Relaxed structures from a DFT study of SiMe3(NHSiMe3) adsorbed on hydroxylated rutile SnO2(110), with 4.7 terminal OH and 4.7 bridging OH per nm²

They can include metastable forms and reference structures, such as a clean host or a free molecule. Learned potentials proposed many of the starting structures, and made any amorphous part.

A slab (C6H43NO108Si2Sn48), relaxed in r2SCAN+rVV10 with the first 90 atoms held:
208
Lattice="11.7086 0 0 4.0184 10.9974 0 0 0 39" pbc="T T F"
H 0.828 0.143 5.003
H 3.453 1.976 5.006
H 6.062 3.806 5
H 8.692 5.643 5.003
H 11.317 7.475 5.007
H 13.927 9.304 5.001
O 2.922 1.295 5.444
O 5.537 3.125 5.444
O 8.164 4.962 5.444
O 10.786 6.794 5.445
O 13.402 8.622 5.445
O 4.319 10.459 5.444
H 6.565 1.755 5.693
H 9.187 3.588 5.692
H 11.807 5.422 5.694
H 2.718 7.256 5.695
H 5.341 9.089 5.694
H 7.963 10.921 5.693
O 7.095 1.01 6.107
O 9.716 2.843 6.107
O 12.337 4.676 6.109
O 3.249 6.51 6.108
O 5.871 8.343 6.108
O 8.492 10.176 6.108
O 9.669 0.12 7.24
O 12.29 1.953 7.241
O 3.202 3.786 7.242
O 5.824 5.619 7.24
O 8.445 7.452 7.241
O 11.066 9.284 7.242
Sn 2.659 1.777 7.392
Sn 5.279 3.61 7.392
Sn 7.901 5.443 7.391
Sn 10.522 7.275 7.392
Sn 13.143 9.109 7.392
Sn 4.056 10.942 7.392
Sn 8.5 1.793 7.465
Sn 11.122 3.626 7.466
Sn 2.034 5.459 7.466
Sn 4.655 7.292 7.465
Sn 7.277 9.125 7.465
Sn 9.898 10.958 7.466
O 4.719 1.633 7.638
O 7.339 3.466 7.635
O 9.961 5.299 7.638
O 12.582 7.132 7.638
O 3.494 8.965 7.635
O 6.116 10.798 7.637
O 7.262 0.776 8.745
O 9.883 2.609 8.745
O 12.504 4.442 8.746
O 3.417 6.274 8.745
O 6.038 8.107 8.745
O 8.659 9.94 8.746
O 11.658 0.071 9.449
O 2.571 1.904 9.449
O 5.192 3.738 9.449
O 7.813 5.571 9.449
O 10.434 7.403 9.45
O 13.056 9.236 9.45
Sn 1.314 0.911 10.747
O 5.114 1.058 10.712
Sn 3.936 2.744 10.747
O 7.735 2.891 10.712
Sn 6.556 4.577 10.747
O 10.356 4.724 10.713
Sn 9.178 6.41 10.747
O 12.977 6.557 10.713
Sn 11.799 8.243 10.747
O 3.89 8.39 10.713
Sn 14.42 10.076 10.748
O 6.511 10.223 10.714
Sn 7.173 0.904 10.802
Sn 9.794 2.737 10.802
Sn 12.415 4.57 10.802
Sn 3.328 6.403 10.802
Sn 5.949 8.236 10.802
Sn 8.57 10.069 10.803
O 9.226 0.759 10.857
O 11.847 2.592 10.857
O 2.76 4.425 10.857
O 5.381 6.258 10.858
O 8.002 8.091 10.858
O 10.623 9.924 10.857
O 2.657 1.782 12.054
O 5.278 3.615 12.054
O 7.899 5.448 12.054
O 10.52 7.28 12.055
O 13.141 9.114 12.055
O 4.054 10.947 12.054
O 7.122 0.977 12.847
O 9.742 2.81 12.847
O 12.367 4.644 12.848
O 8.518 10.139 12.849
O 3.279 6.476 12.851
O 5.899 8.307 12.851
O 9.641 0.165 14.041
O 12.261 1.998 14.042
O 3.176 3.833 14.044
O 5.797 5.663 14.043
O 8.416 7.496 14.046
O 11.041 9.329 14.045
Sn 11.694 0.019 14.1
Sn 2.606 1.853 14.097
Sn 5.228 3.686 14.098
Sn 7.849 5.519 14.098
Sn 10.47 7.352 14.098
Sn 13.093 9.185 14.101
Sn 5.844 0.013 14.152
O 4.666 1.699 14.191
Sn 8.466 1.846 14.155
O 7.287 3.532 14.19
Sn 11.087 3.679 14.151
O 9.908 5.365 14.191
Sn 13.711 5.515 14.16
O 12.53 7.199 14.193
Sn 4.622 7.344 14.161
O 3.443 9.03 14.195
Sn 7.238 9.177 14.163
O 6.063 10.864 14.186
O 12.45 4.517 15.449
O 8.615 10.01 15.45
O 7.212 0.848 15.451
O 9.832 2.686 15.453
O 3.367 6.355 15.465
O 5.981 8.178 15.465
O 2.514 1.984 16.149
O 11.602 0.144 16.155
O 5.138 3.82 16.153
O 7.759 5.646 16.154
O 10.382 7.478 16.154
O 13.011 9.311 16.16
O 6.463 10.29 17.217
O 5.066 1.122 17.255
O 7.683 2.953 17.263
O 10.307 4.787 17.273
O 12.923 6.619 17.26
O 3.841 8.448 17.315
Sn 1.282 0.96 17.429
Sn 3.9 2.79 17.427
Sn 6.522 4.627 17.43
Sn 9.145 6.459 17.431
Sn 11.765 8.293 17.43
Sn 14.39 10.127 17.445
Sn 7.122 0.976 17.507
Sn 9.744 2.809 17.511
Sn 12.366 4.641 17.502
Sn 3.278 6.471 17.531
Sn 5.9 8.317 17.532
Sn 8.517 10.144 17.505
O 2.731 4.461 17.649
O 9.199 0.801 17.667
O 11.82 2.636 17.662
O 5.359 6.306 17.702
O 7.978 8.13 17.663
O 10.595 9.966 17.662
O 2.689 1.74 18.786
O 5.304 3.569 18.781
O 7.932 5.404 18.786
O 10.549 7.244 18.791
O 13.162 9.074 18.794
O 4.094 10.914 18.79
H 3.226 0.988 19.191
H 5.834 2.827 19.203
H 8.459 4.657 19.203
H 11.076 6.502 19.207
H 13.679 8.334 19.224
H 4.656 10.169 19.193
O 5.723 8.953 19.441
O 8.232 10.627 19.448
O 6.864 1.463 19.457
O 9.47 3.284 19.462
O 12.127 5.128 19.458
O 2.94 6.854 19.491
H 2.289 6.203 19.802
H 7.629 9.968 19.832
H 6.346 0.78 19.906
H 8.922 2.606 19.883
H 11.624 4.439 19.914
H 5.473 8.334 20.165
H 7.897 7.549 20.367
H 5.923 4.905 20.664
H 14.778 9.871 20.845
H 4.374 6.975 21.366
C 7.999 7.516 21.452
H 7.285 4.393 21.665
C 6.332 4.928 21.675
H 8.926 6.981 21.68
H 13.828 8.639 21.682
H 8.12 8.543 21.81
C 14.541 9.455 21.825
H 5.913 10.567 21.824
N 5.058 7.536 21.868
H 5.644 4.376 22.32
Si 6.537 6.684 22.267
H 14.033 10.238 22.394
Si 4.351 8.876 22.74
C 5.626 10.24 22.827
H 6.534 9.924 23.347
H 1.212 0.11 23.361
C 6.862 6.677 24.111
H 7.787 6.129 24.309
H 3.133 7.554 24.453
H 6.989 7.681 24.521
C 3.813 8.41 24.473
H 6.059 6.186 24.664
H 14.988 9.243 24.937
H 4.652 8.152 25.12

A slab (C6H43NO108Si2Sn48), relaxed in r2SCAN+rVV10 with the first 90 atoms held:
208
Lattice="11.7086 0 0 4.0184 10.9974 0 0 0 39" pbc="T T F"
H 0.828 0.143 5.003
H 3.453 1.976 5.006
H 6.062 3.806 5
H 8.692 5.643 5.003
H 11.317 7.475 5.007
H 13.927 9.304 5.001
O 2.922 1.295 5.444
O 5.537 3.125 5.444
O 8.164 4.962 5.444
O 10.786 6.794 5.445
O 13.402 8.622 5.445
O 4.319 10.459 5.444
H 6.565 1.755 5.693
H 9.187 3.588 5.692
H 11.807 5.422 5.694
H 2.718 7.256 5.695
H 5.341 9.089 5.694
H 7.963 10.921 5.693
O 7.095 1.01 6.107
O 9.716 2.843 6.107
O 12.337 4.676 6.109
O 3.249 6.51 6.108
O 5.871 8.343 6.108
O 8.492 10.176 6.108
O 9.669 0.12 7.24
O 12.29 1.953 7.241
O 3.202 3.786 7.242
O 5.824 5.619 7.24
O 8.445 7.452 7.241
O 11.066 9.284 7.242
Sn 2.659 1.777 7.392
Sn 5.279 3.61 7.392
Sn 7.901 5.443 7.391
Sn 10.522 7.275 7.392
Sn 13.143 9.109 7.392
Sn 4.056 10.942 7.392
Sn 8.5 1.793 7.465
Sn 11.122 3.626 7.466
Sn 2.034 5.459 7.466
Sn 4.655 7.292 7.465
Sn 7.277 9.125 7.465
Sn 9.898 10.958 7.466
O 4.719 1.633 7.638
O 7.339 3.466 7.635
O 9.961 5.299 7.638
O 12.582 7.132 7.638
O 3.494 8.965 7.635
O 6.116 10.798 7.637
O 7.262 0.776 8.745
O 9.883 2.609 8.745
O 12.504 4.442 8.746
O 3.417 6.274 8.745
O 6.038 8.107 8.745
O 8.659 9.94 8.746
O 11.658 0.071 9.449
O 2.571 1.904 9.449
O 5.192 3.738 9.449
O 7.813 5.571 9.449
O 10.434 7.403 9.45
O 13.056 9.236 9.45
Sn 1.314 0.911 10.747
O 5.114 1.058 10.712
Sn 3.936 2.744 10.747
O 7.735 2.891 10.712
Sn 6.556 4.577 10.747
O 10.356 4.724 10.713
Sn 9.178 6.41 10.747
O 12.977 6.557 10.713
Sn 11.799 8.243 10.747
O 3.89 8.39 10.713
Sn 14.42 10.076 10.748
O 6.511 10.223 10.714
Sn 7.173 0.904 10.802
Sn 9.794 2.737 10.802
Sn 12.415 4.57 10.802
Sn 3.328 6.403 10.802
Sn 5.949 8.236 10.802
Sn 8.57 10.069 10.803
O 9.226 0.759 10.857
O 11.847 2.592 10.857
O 2.76 4.425 10.857
O 5.381 6.258 10.858
O 8.002 8.091 10.858
O 10.623 9.924 10.857
O 2.657 1.782 12.054
O 5.278 3.615 12.054
O 7.899 5.448 12.054
O 10.52 7.28 12.055
O 13.141 9.114 12.055
O 4.054 10.947 12.054
O 9.741 2.807 12.848
O 12.364 4.644 12.847
O 3.276 6.476 12.847
O 5.901 8.311 12.848
O 7.122 0.976 12.851
O 8.521 10.142 12.852
O 9.64 0.165 14.045
O 12.264 1.998 14.044
O 3.175 3.832 14.04
O 5.795 5.664 14.042
O 8.417 7.499 14.044
O 11.039 9.33 14.043
Sn 11.693 0.021 14.098
Sn 2.608 1.854 14.1
Sn 5.227 3.686 14.099
Sn 7.848 5.52 14.097
Sn 10.47 7.352 14.098
Sn 13.091 9.185 14.099
Sn 5.845 0.013 14.161
O 4.666 1.699 14.194
Sn 8.462 1.846 14.162
O 7.286 3.533 14.186
Sn 11.086 3.679 14.151
O 9.908 5.366 14.191
Sn 13.708 5.513 14.155
O 12.529 7.198 14.191
Sn 4.62 7.346 14.15
O 3.441 9.032 14.191
Sn 7.244 9.181 14.16
O 6.063 10.865 14.192
O 9.839 2.679 15.449
O 5.983 8.184 15.449
O 7.205 0.847 15.464
O 12.454 4.515 15.45
O 3.365 6.353 15.453
O 8.609 10.022 15.466
O 7.756 5.652 16.149
O 11.604 0.147 16.154
O 2.525 1.981 16.159
O 5.135 3.811 16.153
O 10.379 7.488 16.153
O 13 9.313 16.155
O 7.686 2.961 17.215
O 5.063 1.118 17.314
O 10.307 4.79 17.255
O 12.925 6.62 17.262
O 3.839 8.454 17.274
O 6.456 10.286 17.26
Sn 1.279 0.963 17.43
Sn 3.904 2.797 17.443
Sn 6.523 4.628 17.428
Sn 9.141 6.458 17.427
Sn 11.764 8.294 17.431
Sn 14.386 10.127 17.432
Sn 7.122 0.987 17.531
Sn 9.739 2.814 17.504
Sn 12.364 4.643 17.507
Sn 3.276 6.476 17.51
Sn 5.899 8.308 17.502
Sn 8.519 10.139 17.532
O 9.2 0.8 17.664
O 11.818 2.636 17.662
O 2.732 4.468 17.666
O 5.353 6.304 17.661
O 7.973 8.128 17.65
O 10.6 9.973 17.703
O 2.676 1.744 18.793
O 5.316 3.585 18.788
O 7.93 5.407 18.786
O 10.546 7.236 18.782
O 13.173 9.07 18.787
O 4.081 10.912 18.792
H 3.193 1.003 19.223
H 5.879 2.839 19.19
H 8.467 4.655 19.19
H 11.076 6.494 19.204
H 13.701 8.323 19.203
H 4.609 10.169 19.207
O 6.943 1.63 19.437
O 9.456 3.297 19.448
O 12.105 5.13 19.457
O 3.003 6.951 19.462
O 5.66 8.796 19.458
O 8.18 10.526 19.491
H 8.853 2.64 19.832
H 7.532 9.874 19.805
H 11.587 4.447 19.905
H 2.456 6.271 19.883
H 5.158 8.107 19.915
H 6.685 1.018 20.165
H 9.096 0.211 20.362
H 11.096 8.62 20.67
H 4.249 2.585 20.832
C 9.196 0.189 21.448
H 9.576 10.704 21.381
H 3.321 1.364 21.708
H 7.112 3.297 21.722
H 12.439 8.079 21.679
C 11.498 8.636 21.684
H 14.13 10.637 21.683
H 9.336 1.217 21.795
C 4.033 2.185 21.823
N 6.253 0.264 21.873
H 10.794 8.098 22.325
Si 11.738 10.388 22.272
H 3.53 2.976 22.386
Si 5.57 1.632 22.721
C 6.85 2.995 22.739
H 7.77 2.688 23.243
H 6.471 3.876 23.263
C 12.069 10.392 24.114
H 12.98 9.821 24.317
H 4.394 0.365 24.503
H 8.21 0.402 24.507
C 5.073 1.222 24.479
H 11.255 9.934 24.679
H 4.547 2.07 24.927
H 5.926 0.989 25.117

A slab (C6H43NO108Si2Sn48), relaxed in r2SCAN+rVV10 with the first 90 atoms held:
208
Lattice="11.7086 0 0 4.0184 10.9974 0 0 0 39" pbc="T T F"
H 0.828 0.143 5.003
H 3.453 1.976 5.006
H 6.062 3.806 5
H 8.692 5.643 5.003
H 11.317 7.475 5.007
H 13.927 9.304 5.001
O 2.922 1.295 5.444
O 5.537 3.125 5.444
O 8.164 4.962 5.444
O 10.786 6.794 5.445
O 13.402 8.622 5.445
O 4.319 10.459 5.444
H 6.565 1.755 5.693
H 9.187 3.588 5.692
H 11.807 5.422 5.694
H 2.718 7.256 5.695
H 5.341 9.089 5.694
H 7.963 10.921 5.693
O 7.095 1.01 6.107
O 9.716 2.843 6.107
O 12.337 4.676 6.109
O 3.249 6.51 6.108
O 5.871 8.343 6.108
O 8.492 10.176 6.108
O 9.669 0.12 7.24
O 12.29 1.953 7.241
O 3.202 3.786 7.242
O 5.824 5.619 7.24
O 8.445 7.452 7.241
O 11.066 9.284 7.242
Sn 2.659 1.777 7.392
Sn 5.279 3.61 7.392
Sn 7.901 5.443 7.391
Sn 10.522 7.275 7.392
Sn 13.143 9.109 7.392
Sn 4.056 10.942 7.392
Sn 8.5 1.793 7.465
Sn 11.122 3.626 7.466
Sn 2.034 5.459 7.466
Sn 4.655 7.292 7.465
Sn 7.277 9.125 7.465
Sn 9.898 10.958 7.466
O 4.719 1.633 7.638
O 7.339 3.466 7.635
O 9.961 5.299 7.638
O 12.582 7.132 7.638
O 3.494 8.965 7.635
O 6.116 10.798 7.637
O 7.262 0.776 8.745
O 9.883 2.609 8.745
O 12.504 4.442 8.746
O 3.417 6.274 8.745
O 6.038 8.107 8.745
O 8.659 9.94 8.746
O 11.658 0.071 9.449
O 2.571 1.904 9.449
O 5.192 3.738 9.449
O 7.813 5.571 9.449
O 10.434 7.403 9.45
O 13.056 9.236 9.45
Sn 1.314 0.911 10.747
O 5.114 1.058 10.712
Sn 3.936 2.744 10.747
O 7.735 2.891 10.712
Sn 6.556 4.577 10.747
O 10.356 4.724 10.713
Sn 9.178 6.41 10.747
O 12.977 6.557 10.713
Sn 11.799 8.243 10.747
O 3.89 8.39 10.713
Sn 14.42 10.076 10.748
O 6.511 10.223 10.714
Sn 7.173 0.904 10.802
Sn 9.794 2.737 10.802
Sn 12.415 4.57 10.802
Sn 3.328 6.403 10.802
Sn 5.949 8.236 10.802
Sn 8.57 10.069 10.803
O 9.226 0.759 10.857
O 11.847 2.592 10.857
O 2.76 4.425 10.857
O 5.381 6.258 10.858
O 8.002 8.091 10.858
O 10.623 9.924 10.857
O 2.657 1.782 12.054
O 5.278 3.615 12.054
O 7.899 5.448 12.054
O 10.52 7.28 12.055
O 13.141 9.114 12.055
O 4.054 10.947 12.054
O 7.12 0.975 12.848
O 9.743 2.811 12.847
O 12.363 4.643 12.847
O 3.279 6.478 12.848
O 5.899 8.309 12.851
O 8.519 10.14 12.852
O 9.643 0.166 14.044
O 12.262 1.999 14.04
O 3.173 3.832 14.042
O 5.796 5.666 14.043
O 8.417 7.497 14.043
O 11.037 9.33 14.045
Sn 11.695 0.021 14.101
Sn 2.606 1.853 14.099
Sn 5.227 3.687 14.097
Sn 7.849 5.52 14.098
Sn 10.469 7.353 14.099
Sn 13.09 9.186 14.098
Sn 5.84 0.013 14.163
O 4.665 1.7 14.186
Sn 8.465 1.846 14.151
O 7.286 3.533 14.191
Sn 11.087 3.68 14.155
O 9.908 5.365 14.191
Sn 13.707 5.513 14.15
O 12.528 7.199 14.192
Sn 4.623 7.348 14.16
O 3.442 9.032 14.193
Sn 7.242 9.178 14.161
O 6.063 10.864 14.194
O 7.217 0.846 15.449
O 3.362 6.351 15.449
O 9.832 2.682 15.45
O 12.452 4.52 15.453
O 5.987 8.189 15.465
O 8.602 10.012 15.464
O 5.134 3.82 16.148
O 11.612 0.149 16.159
O 2.513 1.979 16.153
O 7.758 5.655 16.153
O 10.379 7.481 16.155
O 13.001 9.312 16.154
O 5.064 1.128 17.215
O 7.686 2.957 17.255
O 10.303 4.788 17.263
O 12.926 6.622 17.274
O 3.834 8.453 17.26
O 6.46 10.282 17.313
Sn 1.282 0.965 17.444
Sn 3.902 2.795 17.428
Sn 6.519 4.625 17.427
Sn 9.142 6.462 17.431
Sn 11.764 8.294 17.432
Sn 14.384 10.128 17.43
Sn 7.118 0.982 17.504
Sn 9.742 2.811 17.507
Sn 12.363 4.644 17.511
Sn 3.277 6.476 17.502
Sn 5.897 8.306 17.531
Sn 8.519 10.152 17.53
O 5.351 6.296 17.65
O 9.196 0.803 17.662
O 11.819 2.636 17.666
O 2.731 4.471 17.661
O 7.978 8.141 17.703
O 10.597 9.965 17.664
O 2.695 1.752 18.788
O 5.309 3.575 18.786
O 7.924 5.404 18.782
O 10.551 7.238 18.788
O 13.168 9.079 18.792
O 4.073 10.908 18.793
H 3.259 1.005 19.189
H 5.845 2.823 19.191
H 8.454 4.662 19.204
H 11.079 6.491 19.204
H 13.696 8.337 19.207
H 4.59 10.167 19.222
O 6.834 1.465 19.448
O 8.339 10.795 19.437
O 9.483 3.297 19.457
O 12.09 5.119 19.462
O 3.038 6.964 19.458
O 5.558 8.694 19.491
H 6.232 0.807 19.833
H 4.908 8.042 19.803
H 8.964 2.614 19.905
H 11.542 4.44 19.883
H 2.536 6.275 19.915
H 8.08 10.184 20.165
H 10.49 9.381 20.368
H 8.475 6.786 20.673
H 1.624 0.75 20.829
H 6.952 8.87 21.379
C 10.588 9.359 21.454
H 4.483 1.462 21.728
H 9.821 6.251 21.683
C 8.877 6.804 21.687
H 11.506 8.812 21.691
H 4.712 10.524 21.7
C 1.404 0.349 21.819
H 10.724 10.387 21.801
N 7.646 9.429 21.872
H 8.176 6.264 22.329
Si 9.111 8.557 22.274
H 0.899 1.138 22.382
C 4.216 1.162 22.745
Si 6.958 10.794 22.721
H 5.133 0.858 23.255
H 3.832 2.044 23.264
C 9.439 8.561 24.117
H 10.349 7.99 24.322
H 5.778 9.523 24.498
H 9.595 9.567 24.513
C 6.455 10.381 24.477
H 8.624 8.1 24.679
H 1.909 0.23 24.924
H 7.307 10.147 25.117

A slab (C6H43NO108Si2Sn48), relaxed in r2SCAN+rVV10 with the first 90 atoms held:
208
Lattice="11.7086 0 0 4.0184 10.9974 0 0 0 39" pbc="T T F"
H 0.828 0.143 5.003
H 3.453 1.976 5.006
H 6.062 3.806 5
H 8.692 5.643 5.003
H 11.317 7.475 5.007
H 13.927 9.304 5.001
O 2.922 1.295 5.444
O 5.537 3.125 5.444
O 8.164 4.962 5.444
O 10.786 6.794 5.445
O 13.402 8.622 5.445
O 4.319 10.459 5.444
H 6.565 1.755 5.693
H 9.187 3.588 5.692
H 11.807 5.422 5.694
H 2.718 7.256 5.695
H 5.341 9.089 5.694
H 7.963 10.921 5.693
O 7.095 1.01 6.107
O 9.716 2.843 6.107
O 12.337 4.676 6.109
O 3.249 6.51 6.108
O 5.871 8.343 6.108
O 8.492 10.176 6.108
O 9.669 0.12 7.24
O 12.29 1.953 7.241
O 3.202 3.786 7.242
O 5.824 5.619 7.24
O 8.445 7.452 7.241
O 11.066 9.284 7.242
Sn 2.659 1.777 7.392
Sn 5.279 3.61 7.392
Sn 7.901 5.443 7.391
Sn 10.522 7.275 7.392
Sn 13.143 9.109 7.392
Sn 4.056 10.942 7.392
Sn 8.5 1.793 7.465
Sn 11.122 3.626 7.466
Sn 2.034 5.459 7.466
Sn 4.655 7.292 7.465
Sn 7.277 9.125 7.465
Sn 9.898 10.958 7.466
O 4.719 1.633 7.638
O 7.339 3.466 7.635
O 9.961 5.299 7.638
O 12.582 7.132 7.638
O 3.494 8.965 7.635
O 6.116 10.798 7.637
O 7.262 0.776 8.745
O 9.883 2.609 8.745
O 12.504 4.442 8.746
O 3.417 6.274 8.745
O 6.038 8.107 8.745
O 8.659 9.94 8.746
O 11.658 0.071 9.449
O 2.571 1.904 9.449
O 5.192 3.738 9.449
O 7.813 5.571 9.449
O 10.434 7.403 9.45
O 13.056 9.236 9.45
Sn 1.314 0.911 10.747
O 5.114 1.058 10.712
Sn 3.936 2.744 10.747
O 7.735 2.891 10.712
Sn 6.556 4.577 10.747
O 10.356 4.724 10.713
Sn 9.178 6.41 10.747
O 12.977 6.557 10.713
Sn 11.799 8.243 10.747
O 3.89 8.39 10.713
Sn 14.42 10.076 10.748
O 6.511 10.223 10.714
Sn 7.173 0.904 10.802
Sn 9.794 2.737 10.802
Sn 12.415 4.57 10.802
Sn 3.328 6.403 10.802
Sn 5.949 8.236 10.802
Sn 8.57 10.069 10.803
O 9.226 0.759 10.857
O 11.847 2.592 10.857
O 2.76 4.425 10.857
O 5.381 6.258 10.858
O 8.002 8.091 10.858
O 10.623 9.924 10.857
O 2.657 1.782 12.054
O 5.278 3.615 12.054
O 7.899 5.448 12.054
O 10.52 7.28 12.055
O 13.141 9.114 12.055
O 4.054 10.947 12.054
O 7.122 0.977 12.847
O 9.743 2.809 12.847
O 12.367 4.644 12.848
O 8.518 10.139 12.849
O 3.278 6.476 12.851
O 5.899 8.308 12.851
O 9.641 0.165 14.041
O 12.262 1.998 14.042
O 3.176 3.833 14.043
O 5.797 5.663 14.042
O 8.416 7.496 14.047
O 11.041 9.329 14.045
Sn 11.694 0.019 14.099
Sn 2.607 1.854 14.096
Sn 5.229 3.686 14.099
Sn 7.849 5.518 14.1
Sn 10.47 7.352 14.099
Sn 13.093 9.184 14.101
Sn 5.845 0.013 14.152
O 4.666 1.7 14.19
Sn 8.466 1.846 14.155
O 7.288 3.531 14.19
Sn 11.087 3.679 14.151
O 9.908 5.365 14.192
Sn 13.711 5.515 14.159
O 12.53 7.198 14.191
Sn 4.621 7.344 14.159
O 3.442 9.03 14.195
Sn 7.239 9.177 14.163
O 6.063 10.864 14.187
O 12.452 4.516 15.449
O 8.615 10.011 15.45
O 7.213 0.848 15.451
O 9.832 2.686 15.453
O 3.366 6.356 15.464
O 5.981 8.176 15.462
O 2.516 1.987 16.148
O 11.601 0.144 16.153
O 5.139 3.821 16.154
O 7.758 5.644 16.157
O 10.383 7.477 16.155
O 13.01 9.31 16.158
O 6.46 10.289 17.214
O 5.066 1.121 17.256
O 7.685 2.953 17.266
O 10.307 4.787 17.273
O 12.921 6.62 17.256
O 3.843 8.449 17.317
Sn 1.283 0.961 17.425
Sn 3.901 2.792 17.429
Sn 6.522 4.625 17.437
Sn 9.144 6.46 17.433
Sn 11.763 8.294 17.432
Sn 14.389 10.127 17.441
Sn 7.122 0.976 17.508
Sn 9.745 2.809 17.511
Sn 12.366 4.642 17.502
Sn 3.275 6.474 17.53
Sn 5.903 8.312 17.528
Sn 8.515 10.144 17.506
O 9.2 0.8 17.666
O 11.822 2.636 17.66
O 2.733 4.466 17.656
O 5.354 6.304 17.699
O 7.979 8.13 17.655
O 10.594 9.967 17.665
O 2.688 1.741 18.785
O 5.306 3.563 18.78
O 7.935 5.408 18.792
O 10.548 7.245 18.794
O 13.164 9.075 18.795
O 4.093 10.912 18.786
H 3.225 0.991 19.193
H 5.834 2.822 19.205
H 8.463 4.66 19.207
H 11.077 6.503 19.208
H 13.68 8.319 19.208
H 4.662 10.168 19.178
O 5.748 8.951 19.436
O 8.221 10.62 19.449
O 6.867 1.459 19.46
O 9.478 3.282 19.462
O 12.129 5.131 19.457
O 2.911 6.896 19.485
H 2.279 6.234 19.81
H 7.582 9.986 19.817
H 6.354 0.773 19.91
H 8.937 2.601 19.887
H 11.625 4.443 19.915
H 5.385 8.401 20.164
H 5.822 5.772 20.326
H 14.27 10.307 20.907
H 1.466 0.171 21.028
H 4.607 4.962 21.306
C 5.598 5.424 21.335
H 3.816 7.683 21.39
H 6.32 4.643 21.589
H 7.723 7.895 21.661
N 4.587 8.069 21.931
C 14.301 10.208 21.994
C 5.581 10.885 22.078
H 6.589 10.489 22.224
H 13.514 9.51 22.291
H 10.033 0.188 22.414
Si 5.66 6.835 22.546
C 7.381 7.559 22.644
Si 4.269 9.654 22.599
H 1.479 0.802 22.672
H 8.093 6.813 23.008
H 7.43 8.412 23.326
H 4.128 5.843 24.229
C 5.163 6.193 24.234
H 5.795 5.344 24.512
C 4.277 9.609 24.471
H 3.559 8.888 24.865
H 5.262 9.352 24.869
H 4.017 10.595 24.868
H 5.255 6.945 25.019

The free adsorbate (C6H19NSi2), relaxed in r2SCAN+rVV10:
28
C6H19NSi2
Si 1.002 -1.173 -0.367
C 1.423 -1.202 1.455
H 0.669 -1.746 2.028
H 2.388 -1.688 1.62
H 1.495 -0.195 1.873
C 0.846 -2.913 -1.028
H 0.083 -3.477 -0.488
H 1.79 -3.456 -0.937
H 0.575 -2.912 -2.087
C 2.382 -0.291 -1.275
H 2.493 0.737 -0.923
H 2.183 -0.251 -2.349
H 3.34 -0.796 -1.132
C -2.633 1.588 -0.911
Si -1.197 1.029 0.147
C -1.806 0.676 1.88
C 0.101 2.373 0.242
N -0.524 -0.386 -0.593
H -2.307 1.843 -1.922
H -3.116 2.469 -0.485
H -3.393 0.806 -0.99
H -2.572 -0.103 1.876
H -0.993 0.334 2.524
H -2.239 1.569 2.339
H -0.303 3.272 0.714
H 0.461 2.647 -0.752
H 0.966 2.06 0.833
H -1.114 -0.81 -1.295
